Relaxed structures: P4/nmm PaAs2(001) on C2/m CuAl(10-1)

5 cells of PaAs2(001) on 2 of CuAl(10-1), with [100] along [010]; the film is strained by +1.6% and −2.0% in the plane and +0.4% along its normal. The learned potential PET-MAD placed the film on the substrate, for up to three pairs of terminations. DFT then relaxed up to 6 Å on each side of the interface, with the rest of the substrate held and the rest of the film rigid, and the same atoms of each slab alone.

The interface (40 Al, 40 As, 40 Cu and 20 Pa atoms), relaxed in r2SCAN+rVV10:
140
Lattice="4.0622 0 0 0 19.5908 0 0 0 43.2" pbc="T T F"
Al 4.061 8.262 7.321
Al 4.061 18.058 7.321
Cu 4.061 1.041 7.575
Cu 4.061 10.837 7.575
Al 0 3.603 8.081
Al 0 13.398 8.081
Al 2.03 9.745 8.339
Al 2.03 19.541 8.339
Cu 2.031 2.34 8.449
Cu 2.031 12.136 8.449
Cu 2.031 4.844 8.661
Cu 2.03 7.388 8.653
Cu 2.031 14.639 8.661
Cu 2.03 17.183 8.653
Al 0 6.134 9.26
Al 0 15.93 9.26
Cu 4.061 8.735 9.732
Cu 4.061 18.531 9.732
Al 0 1.433 9.962
Al 0 11.228 9.962
Al 2.031 3.332 10.66
Al 2.031 13.128 10.66
Cu 2.03 5.993 10.87
Cu 2.03 15.788 10.87
Al 2.03 8.627 11.161
Al 2.03 18.422 11.161
Cu 4.061 7.27 11.834
Cu 4.061 17.065 11.834
Al 0.001 4.902 11.904
Al 0.001 14.697 11.904
Cu 4.06 -0.002 12.01
Cu 4.06 9.794 12.01
Cu 4.062 2.54 12.148
Cu 4.062 12.335 12.148
Al 2.031 1.212 12.758
Al 2.031 11.008 12.758
Cu 2.031 3.843 13.068
Cu 2.031 13.639 13.068
Al 2.031 6.436 13.28
Al 2.031 16.231 13.28
Al 0 8.278 14.041
Al 0 18.074 14.041
Cu 0 1.076 14.253
Cu 0 10.871 14.253
Al 0 3.706 14.563
Al 0 13.502 14.563
Cu 2.031 2.388 15.234
Cu 2.031 12.2 15.218
Cu 2.031 4.902 15.336
Al 2.031 0.013 15.387
Al 2.031 9.834 15.405
Cu 2.031 14.726 15.367
Cu 2.031 7.443 15.493
Cu 2.031 17.222 15.532
Al 0 6.091 16.134
Al 4.061 15.899 16.23
Cu 0 8.775 16.424
Cu 4.061 18.554 16.48
Al 0 1.567 16.683
Al 4.061 11.399 16.68
Al 2.03 13.221 17.433
Al 2.031 3.374 17.454
Cu 2.031 5.949 17.568
Cu 2.03 15.747 17.73
Al 2.031 8.654 17.996
Al 2.03 18.468 17.971
Cu 0 7.336 18.527
Cu 4.061 9.858 18.687
Cu 4.061 17.133 18.698
Cu 4.061 0.089 18.781
Cu 4.062 2.532 18.927
Al 4.062 4.96 18.911
Cu 4.061 12.347 18.911
Al 4.061 14.756 18.988
Al 2.03 11.029 19.528
Al 2.03 1.217 19.672
Cu 2.031 3.921 19.826
Cu 2.03 13.538 19.826
Al 2.032 6.535 19.858
Al 2.029 16.609 20.04
As 2.023 18.6 21.775
As 2.023 2.817 21.904
As 2.024 14.741 21.853
As 2.024 10.705 21.973
As 2.024 6.893 22.175
Pa 4.055 12.723 22.45
Pa 4.054 4.838 22.47
Pa 4.053 0.9 22.564
Pa 4.054 16.683 22.628
Pa 4.055 8.818 22.673
As 2.024 0.951 24.788
As 4.061 2.914 24.78
As 2.025 4.831 24.769
As 4.055 6.777 24.827
As 2.026 8.803 24.837
As 4.054 10.818 24.811
As 2.026 12.742 24.752
As 4.056 14.631 24.779
As 2.023 16.621 24.801
As 4.057 18.616 24.829
Pa 2.026 2.912 27.061
Pa 2.026 6.83 27.061
Pa 2.026 10.748 27.061
Pa 2.026 14.667 27.061
Pa 2.026 18.585 27.061
As 4.057 0.954 27.74
As 4.057 4.872 27.74
As 4.057 8.79 27.74
As 4.057 12.708 27.74
As 4.057 16.626 27.74
As 2.025 2.913 30
As 2.025 6.831 30
As 2.025 10.749 30
As 2.025 14.667 30
As 2.025 18.585 30
Pa 4.056 0.953 30.679
Pa 4.056 4.871 30.679
Pa 4.056 8.789 30.679
Pa 4.056 12.708 30.679
Pa 4.056 16.626 30.679
As 2.029 0.951 32.95
As 4.045 2.903 32.959
As 2.029 4.869 32.95
As 4.045 6.821 32.959
As 2.029 8.787 32.95
As 4.045 10.739 32.959
As 2.029 12.705 32.95
As 4.045 14.658 32.959
As 2.029 16.624 32.95
As 4.045 18.576 32.959
Pa 2.022 2.916 35.199
Pa 2.022 6.834 35.199
Pa 2.022 10.752 35.199
Pa 2.022 14.67 35.199
Pa 2.022 18.588 35.199
As 4.05 0.955 35.951
As 4.05 4.873 35.951
As 4.05 8.792 35.951
As 4.05 12.71 35.951
As 4.05 16.628 35.951

The strained slab of P4/nmm PaAs2(001) alone (40 As and 20 Pa atoms), relaxed in r2SCAN+rVV10:
60
Lattice="4.0622 0 0 0 19.5908 0 0 0 28" pbc="T T F"
As 2.021 2.887 6.919
As 2.021 6.805 6.919
As 2.021 10.723 6.919
As 2.021 14.642 6.919
As 2.022 18.56 6.919
Pa 4.052 0.928 7.721
Pa 4.052 4.846 7.72
Pa 4.052 8.764 7.72
Pa 4.052 12.682 7.72
Pa 4.052 16.6 7.72
As 2.026 0.931 9.915
As 4.05 2.888 9.941
As 2.025 4.849 9.915
As 4.05 6.806 9.941
As 2.023 8.767 9.914
As 4.05 10.725 9.941
As 2.025 12.685 9.915
As 4.05 14.643 9.941
As 2.026 16.604 9.915
As 4.051 18.561 9.941
Pa 2.021 2.888 12.192
Pa 2.021 6.806 12.192
Pa 2.021 10.724 12.192
Pa 2.021 14.642 12.192
Pa 2.021 18.56 12.192
As 4.053 0.929 12.871
As 4.053 4.847 12.871
As 4.053 8.765 12.871
As 4.053 12.683 12.871
As 4.053 16.602 12.871
As 2.021 2.888 15.131
As 2.021 6.806 15.131
As 2.021 10.724 15.131
As 2.021 14.643 15.131
As 2.021 18.561 15.131
Pa 4.052 0.929 15.81
Pa 4.052 4.847 15.81
Pa 4.052 8.765 15.81
Pa 4.052 12.683 15.81
Pa 4.052 16.601 15.81
As 2.024 0.926 18.082
As 4.041 2.879 18.09
As 2.024 4.845 18.082
As 4.041 6.797 18.09
As 2.024 8.763 18.082
As 4.041 10.715 18.09
As 2.024 12.681 18.082
As 4.041 14.633 18.09
As 2.024 16.599 18.082
As 4.041 18.551 18.09
Pa 2.017 2.891 20.33
Pa 2.017 6.809 20.33
Pa 2.017 10.727 20.33
Pa 2.017 14.646 20.33
Pa 2.017 18.564 20.33
As 4.046 0.931 21.082
As 4.046 4.849 21.082
As 4.046 8.767 21.082
As 4.046 12.685 21.082
As 4.046 16.604 21.082

The interface (40 Al, 40 As, 40 Cu and 20 Pa atoms), relaxed in r2SCAN+rVV10:
140
Lattice="4.0622 0 0 0 19.5908 0 0 0 43.2" pbc="T T F"
Cu 2.03 6.043 7.31
Cu 2.03 15.838 7.31
Al 2.03 8.544 7.821
Al 2.03 18.339 7.821
Al 4.062 4.831 8.003
Al 4.062 14.626 8.003
Cu 0 7.257 8.115
Cu 0 17.052 8.115
Cu 4.062 9.779 8.363
Cu 4.062 19.574 8.363
Cu 0 2.511 8.598
Cu 0 12.306 8.598
Al 2.032 1.268 8.964
Al 2.032 11.063 8.964
Cu 2.03 3.859 9.185
Cu 2.03 13.655 9.185
Al 2.03 6.321 9.664
Al 2.03 16.116 9.664
Al 4.061 8.22 10.326
Al 4.061 18.016 10.326
Cu 4.061 1.043 10.61
Cu 4.061 10.838 10.61
Al 0 3.772 10.78
Al 0 13.567 10.78
Cu 2.03 2.398 11.456
Cu 2.03 12.194 11.456
Al 2.032 0.008 11.58
Al 2.032 9.803 11.58
Cu 2.029 4.889 11.665
Cu 2.029 14.685 11.665
Cu 2.031 7.441 11.832
Cu 2.031 17.237 11.832
Al 0 6.117 12.421
Al 0 15.913 12.421
Cu 0 8.748 12.732
Cu 0 18.543 12.732
Al 0 1.545 12.943
Al 0 11.341 12.943
Al 2.031 3.388 13.705
Al 2.031 13.183 13.705
Cu 2.031 5.981 13.916
Cu 2.031 15.776 13.916
Al 2.031 8.611 14.227
Al 2.031 18.407 14.227
Cu 0.002 7.302 14.915
Cu 4.057 17.102 14.888
Cu 4.059 0.028 15.046
Al 4.059 4.921 15.032
Cu 0.003 9.81 15.006
Cu 0.011 12.34 15.135
Al 0.002 14.723 15.055
Cu 4.05 2.542 15.164
Al 2.045 10.986 15.824
Al 2.021 1.216 15.866
Cu 2.021 3.869 16.128
Cu 2.049 13.644 16.111
Al 2.03 6.5 16.324
Al 2.021 16.313 16.318
Al 4.034 18.082 17.143
Al 0.024 8.327 17.158
Cu 0.03 10.874 17.254
Cu 4.053 1.046 17.378
Al 4.05 3.728 17.641
Al 0.039 13.513 17.664
Cu 2.082 12.174 18.235
Cu 2.022 2.382 18.337
Cu 2.055 14.803 18.262
Cu 2.041 5.028 18.354
Cu 2.047 7.455 18.524
Al 2.002 19.569 18.519
Al 2.081 9.814 18.631
Cu 2.008 17.209 18.605
Al 0.007 6.166 19.337
Al 0.018 15.914 19.346
Cu 0.043 8.721 19.636
Cu 4.046 18.475 19.58
Al 0.141 11.3 19.663
Al 3.988 1.623 19.798
Al 2.574 13.539 20.207
Al 1.647 3.744 20.271
As 3.682 7.639 21.763
As 3.647 15.476 21.842
As 3.696 19.489 21.751
As 3.662 3.795 21.981
As 3.614 11.736 22.01
Pa 1.607 9.657 22.488
Pa 1.633 17.495 22.508
Pa 1.634 1.84 22.703
Pa 1.631 5.736 22.664
Pa 1.577 13.615 22.941
As 3.661 5.764 24.849
As 1.629 7.746 24.823
As 3.662 9.633 24.79
As 3.673 17.545 24.791
As 1.64 19.415 24.834
As 3.662 1.82 24.861
As 1.628 3.81 24.886
As 1.616 11.458 24.886
As 1.62 15.731 24.891
As 3.607 13.597 24.97
Pa 3.658 3.794 27.122
Pa 3.658 7.712 27.122
Pa 3.658 11.63 27.122
Pa 3.658 15.548 27.122
Pa 3.658 19.467 27.122
As 1.627 1.835 27.801
As 1.627 5.753 27.801
As 1.627 9.672 27.801
As 1.627 13.59 27.801
As 1.627 17.508 27.801
As 3.658 3.794 30.06
As 3.658 7.713 30.06
As 3.658 11.631 30.06
As 3.658 15.549 30.06
As 3.658 19.467 30.06
Pa 1.627 1.835 30.74
Pa 1.627 5.753 30.74
Pa 1.627 9.671 30.74
Pa 1.627 13.589 30.74
Pa 1.627 17.508 30.74
As 3.661 1.833 33.011
As 1.615 3.785 33.019
As 3.661 5.751 33.011
As 1.615 7.703 33.019
As 3.661 9.669 33.011
As 1.615 11.621 33.019
As 3.661 13.587 33.011
As 1.615 15.539 33.019
As 3.661 17.505 33.011
As 1.615 19.457 33.019
Pa 3.654 3.797 35.26
Pa 3.654 7.715 35.26
Pa 3.654 11.634 35.26
Pa 3.654 15.552 35.26
Pa 3.654 19.47 35.26
As 1.62 1.837 36.011
As 1.62 5.755 36.011
As 1.62 9.674 36.011
As 1.62 13.592 36.011
As 1.62 17.51 36.011

The interface (40 Al, 40 As, 40 Cu and 20 Pa atoms), relaxed in r2SCAN+rVV10:
140
Lattice="4.0622 0 0 0 19.5908 0 0 0 43.2" pbc="T T F"
Al 2.026 6.399 7.327
Al 2.026 16.195 7.327
Al 4.061 8.195 7.812
Al 4.061 17.991 7.812
Cu 4.061 1.003 8.162
Cu 4.061 10.798 8.162
Al 4.061 3.604 8.575
Al 4.061 13.399 8.575
Al 2.03 9.722 8.909
Al 2.03 19.517 8.909
Cu 2.03 2.321 9.056
Cu 2.03 12.116 9.056
Cu 2.029 4.835 9.206
Cu 2.029 14.631 9.206
Cu 2.029 7.428 9.532
Cu 2.029 17.223 9.532
Al 4.061 6.081 9.948
Al 4.061 15.877 9.948
Cu 4.061 8.745 10.304
Cu 4.061 18.54 10.304
Al 4.06 1.45 10.543
Al 4.06 11.245 10.543
Al 2.03 3.339 11.258
Al 2.03 13.135 11.258
Cu 2.031 5.925 11.537
Cu 2.031 15.721 11.537
Al 2.031 8.65 11.8
Al 2.031 18.445 11.8
Cu 4.061 7.272 12.442
Cu 4.061 17.068 12.442
Cu 4.061 0.006 12.62
Al 0.001 4.898 12.583
Cu 4.061 9.801 12.62
Al 0.001 14.694 12.583
Cu 0 2.539 12.704
Cu 0 12.335 12.704
Al 2.031 1.212 13.387
Al 2.031 11.008 13.387
Cu 2.031 3.843 13.697
Cu 2.031 13.639 13.697
Al 2.031 6.436 13.909
Al 2.031 16.231 13.909
Al 0 8.278 14.67
Al 0 18.074 14.67
Cu 0 1.076 14.882
Cu 0 10.871 14.882
Al 0.007 3.733 15.22
Al 0.004 13.519 15.229
Cu 2.036 2.393 15.813
Cu 2.029 12.164 15.83
Al 2.042 0.008 16.042
Cu 2.045 4.972 15.966
Al 2.036 9.785 16.022
Cu 2.041 14.75 15.973
Cu 2.038 7.421 16.125
Cu 2.044 17.217 16.117
Al 0.011 15.93 16.89
Al 0.01 6.106 16.983
Cu 0.014 8.713 17.115
Cu 0.018 18.518 17.099
Al 0.011 1.567 17.233
Al 4.041 11.294 17.307
Al 1.979 3.6 17.915
Al 1.952 13.272 17.933
Cu 2.044 5.995 18.462
Cu 2.026 15.747 18.469
Al 2.044 8.551 18.631
Al 2.049 18.217 18.551
Al 2.061 1.222 19.088
Cu 0.02 7.333 19.362
Cu 4.036 9.8 19.412
Cu 3.995 12.375 19.43
Cu 0.01 17.136 19.377
Cu 0.022 19.55 19.426
Cu 0.024 2.478 19.464
Al 4.021 14.793 19.516
Al 0.016 4.958 19.72
Al 2.01 11.081 19.845
Cu 1.981 13.652 20.242
Cu 2.076 3.581 20.259
As 0.387 18.386 21.605
As 0.355 6.659 21.743
As 0.379 10.611 21.815
As 0.423 2.844 21.922
As 0.465 14.43 22.004
Pa 2.434 0.808 22.405
Pa 2.408 8.624 22.423
Pa 2.45 16.431 22.407
Pa 2.423 4.782 22.761
Pa 2.46 12.503 22.797
As 0.412 0.777 24.697
As 0.398 8.62 24.727
As 0.415 16.522 24.707
As 2.451 18.42 24.689
As 2.458 2.639 24.776
As 0.414 4.704 24.839
As 2.432 6.798 24.814
As 2.435 10.438 24.81
As 2.478 14.653 24.806
As 0.448 12.553 24.858
Pa 0.417 2.755 27.038
Pa 0.417 6.673 27.038
Pa 0.417 10.592 27.038
Pa 0.417 14.51 27.038
Pa 0.417 18.428 27.038
As 2.448 0.797 27.717
As 2.448 4.715 27.717
As 2.448 8.633 27.717
As 2.448 12.551 27.717
As 2.448 16.469 27.717
As 0.417 2.756 29.977
As 0.417 6.674 29.977
As 0.417 10.592 29.977
As 0.417 14.51 29.977
As 0.417 18.428 29.977
Pa 2.448 0.796 30.656
Pa 2.448 4.715 30.656
Pa 2.448 8.633 30.656
Pa 2.448 12.551 30.656
Pa 2.448 16.469 30.656
As 0.42 0.794 32.928
As 2.437 2.746 32.936
As 0.42 4.712 32.928
As 2.437 6.665 32.936
As 0.42 8.63 32.928
As 2.437 10.583 32.936
As 0.42 12.549 32.928
As 2.437 14.501 32.936
As 0.42 16.467 32.928
As 2.437 18.419 32.936
Pa 0.413 2.759 35.176
Pa 0.413 6.677 35.176
Pa 0.413 10.595 35.176
Pa 0.413 14.513 35.176
Pa 0.413 18.431 35.176
As 2.442 0.799 35.928
As 2.442 4.717 35.928
As 2.442 8.635 35.928
As 2.442 12.553 35.928
As 2.442 16.471 35.928
